Relaxed surfaces of MoNbO4 (P21)

Miller indices refer to the conventional cell with roughly a = 5.8 Å, b = 4.9 Å, c = 5.7 Å, beta = 121.3°. A slab's termination, or an adsorbate's site, needn't be the most stable one. Unless it was free, the lattice is the bulk crystal's, which may come from another functional.

A (001) slab (4 Mo, 4 Nb and 16 O atoms), relaxed in RPBE:
24
Lattice="4.9266 0 0 0 5.8492 0 0 0 24.3768" pbc="T T F"
O 4.293 2.247 7.37
O 4.331 5.11 7.386
Mo 4.867 0.765 8.566
Nb 4.692 3.657 8.582
O 1.083 2.261 9.335
O 1.105 5.092 9.293
O 3.53 0.781 9.88
O 3.38 3.668 9.96
Nb 2.291 5.328 10.925
Mo 2.385 2.09 11.019
O 1.304 3.687 11.921
O 1.215 0.774 12.021
O 3.678 5.075 12.357
O 3.767 2.163 12.457
Mo 4.848 3.76 13.359
Nb 4.754 0.522 13.452
O 0.917 2.182 14.419
O 1.067 5.069 14.498
O 3.547 3.589 15.044
O 3.569 0.756 15.086
Nb 2.23 2.192 15.795
Mo 2.403 5.084 15.813
O 1.869 0.739 16.992
O 1.831 3.603 17.009

A (001) slab with H added as an adsorbate (1 H, 8 Mo, 8 Nb and 32 O atoms, net moment 2.5 μB), relaxed in RPBE with the first 24 atoms held:
49
Lattice="4.9266 5.8492 0 -4.9266 5.8492 0 0 0 24.3768" pbc="T T F"
O -0.633 2.247 6.12
O -0.595 5.11 6.136
O -0.633 8.096 6.12
O -0.595 10.959 6.136
Mo -0.059 0.765 7.316
Nb -0.234 3.657 7.332
Mo -0.059 6.614 7.316
Nb -0.234 9.506 7.332
O -3.821 5.092 8.043
O 1.105 5.092 8.043
O 1.083 2.261 8.085
O 1.083 8.11 8.085
O -1.397 6.63 8.63
O 3.53 6.63 8.63
O -1.547 3.668 8.71
O -1.547 9.517 8.71
Nb -2.636 5.328 9.675
Nb 2.291 5.328 9.675
Mo -2.542 7.939 9.769
Mo 2.385 7.939 9.769
O 1.304 3.687 10.671
O 1.304 9.536 10.671
O -3.712 6.624 10.771
O 1.215 6.624 10.771
O -1.252 5.087 11.112
O 3.672 5.081 11.109
O -1.162 2.16 11.202
O -1.166 8.012 11.212
Mo -0.076 3.779 12.091
Mo -0.082 9.619 12.102
Nb -0.18 0.523 12.208
Nb -0.172 6.38 12.218
O 0.939 2.187 13.159
O 1.069 5.067 13.247
O 0.913 8.051 13.187
O -3.862 5.069 13.263
O -1.328 3.615 13.75
O -1.365 9.471 13.781
O -1.323 6.539 13.919
O 3.554 6.57 13.856
Nb -2.623 8.052 14.456
Nb 2.28 8.105 14.516
Mo -2.541 4.988 14.572
Mo 2.346 5.061 14.611
O 1.838 6.576 15.717
O 1.948 3.556 15.816
O -2.934 3.597 15.904
O -3.097 6.565 15.865
H -3.491 6.582 16.753

A (001) slab (8 Mo, 8 Nb and 32 O atoms, net moment 1.4 μB), relaxed in RPBE with the first 24 atoms held:
48
Lattice="4.9266 5.8492 0 -4.9266 5.8492 0 0 0 24.3768" pbc="T T F"
O -0.633 2.247 6.12
O -0.595 5.11 6.136
O -0.633 8.096 6.12
O -0.595 10.959 6.136
Mo -0.059 0.765 7.316
Nb -0.234 3.657 7.332
Mo -0.059 6.614 7.316
Nb -0.234 9.506 7.332
O -3.821 5.092 8.043
O 1.105 5.092 8.043
O 1.083 2.261 8.085
O 1.083 8.11 8.085
O -1.397 6.63 8.63
O 3.53 6.63 8.63
O -1.547 3.668 8.71
O -1.547 9.517 8.71
Nb -2.636 5.328 9.675
Nb 2.291 5.328 9.675
Mo -2.542 7.939 9.769
Mo 2.385 7.939 9.769
O 1.304 3.687 10.671
O 1.304 9.536 10.671
O -3.712 6.624 10.771
O 1.215 6.624 10.771
O -1.25 5.102 11.101
O 3.694 5.072 11.097
O -1.154 2.172 11.174
O -1.17 8 11.224
Mo -0.095 3.777 12.09
Mo -0.085 9.595 12.122
Nb -0.145 0.506 12.194
Nb -0.189 6.38 12.24
O 0.902 2.207 13.119
O 0.87 8.022 13.229
O -3.886 5.036 13.263
O 1.051 5.071 13.251
O -1.402 3.646 13.668
O 3.515 6.627 13.747
O -1.42 9.462 13.765
O -1.434 6.487 13.889
Nb -2.742 8.03 14.514
Nb 2.3 8.08 14.497
Mo 2.373 5.103 14.581
Mo -2.599 4.946 14.705
O -3.378 6.528 15.525
O 1.842 3.544 15.757
O 1.949 6.576 15.752
O -2.623 3.577 15.977
